Relaxed point defects in Gd2OsAg (Fm-3m)

Each is one defect in a periodic cell, named by the atoms that it adds and removes. Nearby atoms may have rearranged, and its site needn't be the most stable one. Unless it was free, the lattice is the bulk crystal's, which may come from another functional.

One interstitial He atom (Ag16Gd32HeOs16, net moment 232.3 μB), relaxed in r2SCAN with the lattice free:
65
Lattice="7.0883 -7.0127 -7.0126 7.0883 7.0127 7.0126 7.0883 -7.0632 7.0632" pbc="T T T"
Ag 7.097 -7.025 -3.487
Os 10.642 -7.031 -3.478
Os 7.097 -3.524 -3.511
Gd 8.874 -5.286 -1.732
Gd 12.409 -5.286 -1.733
Gd 1.784 -1.764 -1.732
Gd 5.336 -1.777 -1.748
Gd 8.859 -1.777 -1.748
Gd 12.411 -1.764 -1.732
Ag 10.642 -7.051 0.032
Os 7.097 -7.048 0.046
Ag 7.097 -3.544 0.023
Os 10.641 -3.54 0.013
Ag 3.596 -0.044 0.039
Os 7.097 -0.012 0.006
Ag 10.598 -0.044 0.039
Ag 14.186 -10.52 0.085
Os 14.186 -0.147 0.141
Gd 8.881 -8.816 1.802
Gd 12.403 -8.821 1.797
Gd 5.323 -5.285 1.787
Gd 8.872 -5.285 1.787
Gd 12.425 -5.303 1.777
Gd 5.333 -1.78 1.775
Gd 8.862 -1.78 1.775
Gd 12.425 -1.78 1.774
Gd 15.946 -1.78 1.774
Gd 1.784 1.726 1.758
Gd 5.336 1.742 1.771
Gd 8.859 1.742 1.771
Gd 12.411 1.726 1.758
Os 7.097 -3.442 3.437
Ag 14.186 -7.095 3.523
Os 14.186 -3.553 3.547
Ag 10.693 -3.51 3.504
Ag 17.679 -3.51 3.504
Ag 7.097 -0.029 3.538
Os 10.641 -0.018 3.535
Ag 3.553 3.491 3.516
Os 7.097 3.505 3.518
Ag 10.642 3.491 3.516
Os 10.669 -7.06 3.555
Os 17.702 -7.06 3.555
Gd 9.111 -5.3 5.295
Gd 12.477 -5.312 5.306
Gd 15.895 -5.312 5.306
Gd 19.261 -5.3 5.295
Gd 5.323 -1.793 5.279
Gd 8.872 -1.793 5.279
Gd 12.425 -1.783 5.297
Gd 15.947 -1.783 5.297
Gd 8.874 1.727 5.28
Gd 12.409 1.727 5.28
He 7.097 -5.369 5.36
Os 7.097 -0.051 7.042
Ag 10.641 -0.038 7.045
Ag 7.097 3.481 7.019
Os 10.642 3.472 7.025
Os 10.67 -3.561 7.054
Os 17.702 -3.561 7.054
Ag 14.186 -3.529 7.089
Gd 8.88 -1.808 8.81
Gd 12.402 -1.803 8.815
Gd 8.858 1.71 8.79
Ag 14.186 -0.093 10.513
